Relaxed point defects in LaOF (P4/nmm)

Each is one defect in a periodic cell, named by the atoms that it adds and removes. Nearby atoms may have rearranged, and its site needn't be the most stable one. Unless it was free, the lattice is the bulk crystal's, which may come from another functional.

One O vacancy (F16La16O15, charge +2), loosely relaxed in r2SCAN:
47
Lattice="0 8.1528 -5.8262 8.1528 0 -5.8262 -8.1528 0 -5.8262" pbc="T T T"
F 0.961 7.153 -14.551
La -1.015 3.059 -12.905
La -1.028 7.134 -12.905
La 3.059 7.16 -12.924
O 1.154 2.92 -11.663
O -1.021 5.098 -11.659
O 3.059 5.131 -11.706
O 1.016 7.128 -11.661
O 5.098 7.131 -11.66
O -7.001 7.272 -11.659
O -3.196 7.274 -11.658
O -1.055 1.02 -11.612
La -3.056 5.102 -10.417
La 1.016 5.088 -10.412
La 5.096 5.088 -10.411
La 0.838 1.021 -10.279
F 3.061 1.016 -8.98
F -7.119 3.121 -8.765
F -3.072 3.122 -8.766
F 3.055 5.041 -8.779
F -5.096 5.145 -8.776
F 1.028 7.073 -8.768
F 5.081 7.072 -8.765
F -1.075 1.019 -8.713
F 0.959 3.043 -8.727
F 5.162 3.046 -8.726
F -1.022 5.09 -8.749
F 7.137 5.095 -8.747
F -2.992 7.148 -8.726
F -5.101 1.017 -8.504
La -5.089 3.237 -7.207
La 3.053 6.948 -7.212
La 3.054 3.033 -7.102
La -1.024 3.061 -7.08
La -1.011 7.129 -7.08
O 3.055 5.06 -5.877
O -0.981 1.02 -5.783
O 3.055 1.021 -5.831
O -3.188 2.919 -5.832
O 1.014 3.06 -5.832
O 5.096 3.056 -5.834
O -1.022 5.097 -5.831
La 1.048 1.019 -4.563
La 5.065 1.018 -4.564
La 1.015 5.105 -4.589
La -2.875 1.021 -4.451
F -0.964 1.018 -2.885

One O vacancy (F16La16O15), loosely relaxed in r2SCAN:
47
Lattice="0 8.1528 -5.8262 8.1528 0 -5.8262 -8.1528 0 -5.8262" pbc="T T T"
F 0.997 7.149 -14.566
La -1.012 3.054 -12.91
La -5.098 7.122 -12.931
La -1.022 7.139 -12.911
La 3.056 7.137 -12.922
O 1.041 3.035 -11.66
O -1.022 5.097 -11.656
O 3.059 5.098 -11.676
O 1.019 7.131 -11.659
O 5.094 7.134 -11.661
O -7.117 7.151 -11.661
O -3.077 7.152 -11.659
O -1.021 1.02 -11.636
La 1.005 1.018 -10.382
La -3.063 5.1 -10.403
La 1.023 5.09 -10.407
La 5.091 5.092 -10.406
F -7.123 3.077 -8.753
F -3.068 3.081 -8.75
F -5.097 5.139 -8.777
F 3.055 5.051 -8.776
F 1.026 7.116 -8.752
F -1.069 1.018 -8.71
F 3.061 1.017 -8.744
F 1.001 3.047 -8.742
F 5.118 3.054 -8.741
F -1.018 5.091 -8.746
F 7.135 5.093 -8.745
F -3.035 7.145 -8.741
F 5.085 7.113 -8.748
La 3.056 3.049 -7.096
La -5.095 3.074 -7.109
La -1.023 3.053 -7.088
La -1.016 7.137 -7.086
O 3.057 5.093 -5.852
O -1.019 1.021 -5.81
O 3.055 1.019 -5.832
O -3.076 3.037 -5.833
O 1.018 3.06 -5.835
O 5.096 3.056 -5.835
O -1.021 5.096 -5.831
La -3.044 1.02 -4.557
La 1.025 1.021 -4.572
La 5.088 1.017 -4.571
La 1.022 5.102 -4.577
F -0.975 1.02 -2.882
F 3.057 1.016 -2.925

One O vacancy (F16La16O15, charge -2, atomic moments summing to 0.9 μB), loosely relaxed in r2SCAN:
47
Lattice="0 8.1528 -5.8262 8.1528 0 -5.8262 -8.1528 0 -5.8262" pbc="T T T"
F 0.983 7.142 -14.546
La -0.997 3.037 -12.902
La -1.028 7.148 -12.906
La 3.057 7.134 -12.927
La -5.118 7.181 -12.896
O 0.963 3.133 -11.669
O 3.065 5.112 -11.684
O -3.028 7.137 -11.706
O 1.029 7.134 -11.658
O 5.092 7.135 -11.666
O -1.025 1.019 -11.625
O -1.036 5.111 -11.648
La 1.127 1.02 -10.439
La -3.076 5.125 -10.421
La 1.037 5.075 -10.406
La 5.077 5.066 -10.421
F -3.055 3.098 -8.775
F -5.103 5.106 -8.76
F 3.051 5.086 -8.759
F 1.013 7.11 -8.776
F 5.103 7.097 -8.775
F -1.095 1.019 -8.692
F 0.984 3.056 -8.717
F 5.135 3.076 -8.732
F -1.013 5.093 -8.744
F 7.142 5.09 -8.743
F -3.019 7.121 -8.734
F 3.08 1.018 -8.611
La -5.119 3.009 -7.07
La -1.029 3.043 -7.08
La 3.057 3.057 -7.1
La -0.997 7.153 -7.078
O -3.028 3.051 -5.879
O 3.064 5.079 -5.858
O -0.999 1.019 -5.799
O 3.051 1.021 -5.817
O 1.027 3.056 -5.831
O 5.093 3.055 -5.84
O -1.037 5.083 -5.823
O 0.962 7.057 -5.845
La -3.131 1.018 -4.576
La 1.019 1.019 -4.559
La 5.107 1.02 -4.568
La 1.035 5.117 -4.579
F 3.123 1.014 -2.986
F -1.026 1.019 -2.898
F 1.017 3.083 -2.948

One O vacancy (F16La16O15, charge -4, atomic moments summing to 0.9 μB), loosely relaxed in r2SCAN:
47
Lattice="0 8.1528 -5.8262 8.1528 0 -5.8262 -8.1528 0 -5.8262" pbc="T T T"
F 0.793 7.285 -14.519
La 3.059 6.975 -13.007
La -1.002 3.06 -12.863
La -5.095 7.087 -12.893
La -1.028 7.084 -12.843
O -7.109 7.157 -11.652
O -1.031 0.989 -11.602
O 1.011 2.992 -11.613
O -1.063 5.073 -11.568
O 1.006 7.105 -11.609
O 5.108 7.104 -11.609
O -3.081 7.154 -11.648
O 3.058 5.061 -11.548
La 1.013 0.993 -10.375
La 1.02 5.061 -10.415
La 5.097 5.061 -10.414
La -6.971 5.045 -10.262
La -3.217 5.045 -10.261
F -5.094 6.601 -9.634
F 3.059 1.095 -8.784
F 3.061 5.017 -8.775
F -1.08 0.991 -8.682
F -2.837 2.922 -8.745
F 0.994 3.02 -8.726
F 5.125 3.017 -8.725
F -0.928 5.063 -8.686
F 7.041 5.064 -8.682
F 1.021 7.072 -8.721
F 5.093 7.074 -8.719
F -2.83 7.287 -8.69
La -5.093 3.144 -7.249
La 3.057 3.015 -7.028
La -1.037 3.062 -7.038
La -1.01 7.084 -7.018
O 3.058 5.074 -6.001
O 3.058 0.899 -5.936
O 0.984 3.018 -5.865
O 5.128 3.019 -5.864
O -1.01 0.99 -5.776
O -3.049 2.993 -5.786
O -0.973 5.075 -5.741
La 1.099 1.038 -4.57
La 5.016 1.038 -4.57
La -3.05 0.993 -4.549
F 3.057 0.811 -2.918
F -0.956 0.992 -2.852
F 0.804 2.922 -2.916

One O vacancy (F16La16O15, charge -3, atomic moments summing to 1.4 μB), relaxed in r2SCAN:
47
Lattice="0 8.1528 -5.8262 8.1528 0 -5.8262 -8.1528 0 -5.8262" pbc="T T T"
F 0.978 7.124 -14.536
La -0.988 3.031 -12.899
La 3.056 7.128 -12.933
La -5.097 7.239 -12.886
La -1.05 7.159 -12.9
O 0.957 3.119 -11.654
O -1.021 5.097 -11.657
O 3.057 5.12 -11.693
O -2.999 7.072 -11.662
O 1.024 7.138 -11.66
O 5.09 7.139 -11.662
O -1.041 1.02 -11.619
La 1.125 1.019 -10.432
La -3.086 5.128 -10.418
La 1.045 5.066 -10.415
La 5.069 5.066 -10.416
F -3.039 3.1 -8.783
F -5.096 5.101 -8.77
F 3.058 5.081 -8.771
F 1.009 7.095 -8.781
F 5.111 7.095 -8.784
F -1.031 1.016 -8.72
F 0.979 3.071 -8.71
F 5.136 3.073 -8.711
F -1.02 5.094 -8.747
F 7.132 5.093 -8.745
F -3.018 7.124 -8.713
F 3.053 1.02 -8.606
La -5.095 2.952 -7.057
La -1.051 3.031 -7.075
La 3.056 3.061 -7.108
La -0.988 7.16 -7.076
O 3.056 5.073 -5.87
O -0.996 1.02 -5.794
O 3.056 1.019 -5.831
O -2.997 3.119 -5.833
O 1.024 3.051 -5.833
O 5.089 3.05 -5.835
O -1.02 5.097 -5.832
O 0.956 7.071 -5.832
La -3.164 1.02 -4.607
La 1.014 1.019 -4.557
La 5.101 1.019 -4.558
La 1.044 5.126 -4.589
F 3.059 1.019 -3.057
F 1.008 3.099 -2.951
F -1.008 1.018 -2.894

One O vacancy (F16La16O15, charge -1, atomic moments summing to 0.5 μB), relaxed in r2SCAN:
47
Lattice="0 8.1528 -5.8262 8.1528 0 -5.8262 -8.1528 0 -5.8262" pbc="T T T"
F 0.986 7.141 -14.56
La -1.022 3.05 -12.918
La -5.091 7.104 -12.946
La -1.035 7.143 -12.892
La 3.058 7.132 -12.918
O 0.969 3.05 -11.719
O -1.031 5.105 -11.651
O 3.056 5.118 -11.7
O -3.093 7.143 -11.652
O 1.016 7.128 -11.655
O 5.096 7.129 -11.654
O -7.092 7.162 -11.659
O -1.024 1.015 -11.628
La 1.048 1.058 -10.377
La -3.066 5.104 -10.406
La 1.043 5.056 -10.418
La 5.07 5.06 -10.413
F -3.069 3.078 -8.767
F 3.056 5.098 -8.757
F -5.091 5.158 -8.788
F 1.017 7.108 -8.753
F 5.095 7.113 -8.75
F 3.053 0.935 -8.688
F -1.068 1.017 -8.704
F 0.966 3.06 -8.722
F 5.149 3.056 -8.723
F -1.021 5.093 -8.745
F 7.13 5.094 -8.744
F -3.024 7.148 -8.736
La -5.088 3.046 -7.056
La 3.057 3.043 -7.116
La -1.019 3.052 -7.09
La -1.008 7.145 -7.068
O -2.999 3.073 -5.886
O 3.056 5.077 -5.856
O -1.021 1.017 -5.804
O 3.056 1.023 -5.828
O 1.027 3.054 -5.839
O 5.084 3.053 -5.838
O -1.001 5.113 -5.825
La 1.018 1.019 -4.572
La 5.093 1.019 -4.569
La -3.1 1.061 -4.571
La 1.028 5.106 -4.582
F -0.961 1.018 -2.876
F 3.045 0.999 -2.939
F 1.035 3.082 -2.942

One O vacancy (F16La16O15, charge +1, atomic moments summing to 0.3 μB), loosely relaxed in r2SCAN:
47
Lattice="0 8.1528 -5.8262 8.1528 0 -5.8262 -8.1528 0 -5.8262" pbc="T T T"
F 0.992 7.146 -14.565
La -5.099 7.054 -12.966
La -1.02 3.058 -12.913
La -1.02 7.133 -12.912
La 3.058 7.148 -12.922
O 1.076 2.999 -11.662
O -1.021 5.096 -11.657
O 3.058 5.104 -11.686
O 1.019 7.131 -11.66
O 5.096 7.133 -11.66
O -7.079 7.192 -11.66
O -3.114 7.19 -11.659
O -1.029 1.021 -11.628
La -3.06 5.096 -10.405
La 1.02 5.094 -10.406
La 5.095 5.095 -10.404
La 0.939 1.019 -10.348
F 3.061 1.017 -8.816
F -7.126 3.088 -8.752
F -3.066 3.088 -8.75
F -5.096 5.108 -8.757
F 3.056 5.08 -8.757
F 1.025 7.108 -8.753
F -5.098 1.017 -8.674
F -1.037 1.017 -8.731
F 0.992 3.049 -8.742
F 5.125 3.052 -8.741
F -1.02 5.092 -8.747
F 7.134 5.094 -8.746
F -3.027 7.143 -8.74
F 5.085 7.106 -8.749
La 3.055 3.043 -7.097
La -5.094 3.137 -7.141
La -1.02 3.056 -7.087
La -1.019 7.134 -7.086
O 3.056 5.088 -5.86
O -1.01 1.02 -5.802
O 3.056 1.02 -5.832
O -3.113 2.999 -5.833
O 1.016 3.059 -5.834
O 5.095 3.057 -5.835
O -1.021 5.097 -5.832
La 1.034 1.02 -4.569
La 5.079 1.019 -4.568
La 1.018 5.099 -4.579
La -2.975 1.019 -4.523
F -1.002 1.018 -2.905
